Relaxed structures from a DFT study of these cases:
- a (110) superlattice of rutile TiO2 and GeO2; 2 and 2 cation planes in turn, stress-free
- rutile GeO2; stress-free

They can include metastable forms, forms that only their symmetry keeps from distorting, and reference structures, such as a clean host or a free molecule. Many lattices were held, and may come from another functional. Learned potentials proposed many of the starting structures, and made any amorphous part.

A crystal, started in the rutile structure (GeTiO4), relaxed in PBEsol with the lattice free:
{"group": "Pmma", "cell": {"a": 6.393, "b": 2.907, "c": 12.781}, "sites": [["Ge", "2e", 0.25, 0, 0.8768], ["Ge", "2f", 0.25, 0.5, 0.1213], ["O", "2e", 0.25, 0, 0.027], ["O", "2e", 0.25, 0, 0.217], ["O", "2e", 0.25, 0, 0.5282], ["O", "2e", 0.25, 0, 0.7277], ["O", "4j", 0.0547, 0.5, 0.3726], ["O", "4j", 0.0567, 0.5, 0.8777], ["Ti", "2e", 0.25, 0, 0.3721], ["Ti", "2f", 0.25, 0.5, 0.6272]]}

A crystal, started in the rutile structure (GeTiO4), relaxed in r2SCAN+rVV10 with the lattice free:
{"group": "Pmma", "cell": {"a": 6.369, "b": 2.91, "c": 12.733}, "sites": [["Ge", "2e", 0.25, 0, 0.8773], ["Ge", "2f", 0.25, 0.5, 0.1211], ["O", "2e", 0.25, 0, 0.0267], ["O", "2e", 0.25, 0, 0.2166], ["O", "2e", 0.25, 0, 0.5282], ["O", "2e", 0.25, 0, 0.7287], ["O", "4j", 0.0544, 0.5, 0.3723], ["O", "4j", 0.056, 0.5, 0.878], ["Ti", "2e", 0.25, 0, 0.3718], ["Ti", "2f", 0.25, 0.5, 0.6278]]}

A crystal, started in the rutile structure (GeTiO4), relaxed in LDA with the lattice free:
{"group": "Pmma", "cell": {"a": 6.332, "b": 2.889, "c": 12.66}, "sites": [["Ge", "2e", 0.25, 0, 0.8769], ["Ge", "2f", 0.25, 0.5, 0.1212], ["O", "2e", 0.25, 0, 0.0267], ["O", "2e", 0.25, 0, 0.2171], ["O", "2e", 0.25, 0, 0.5279], ["O", "2e", 0.25, 0, 0.7282], ["O", "4j", 0.0543, 0.5, 0.3725], ["O", "4j", 0.056, 0.5, 0.8778], ["Ti", "2e", 0.25, 0, 0.372], ["Ti", "2f", 0.25, 0.5, 0.6272]]}
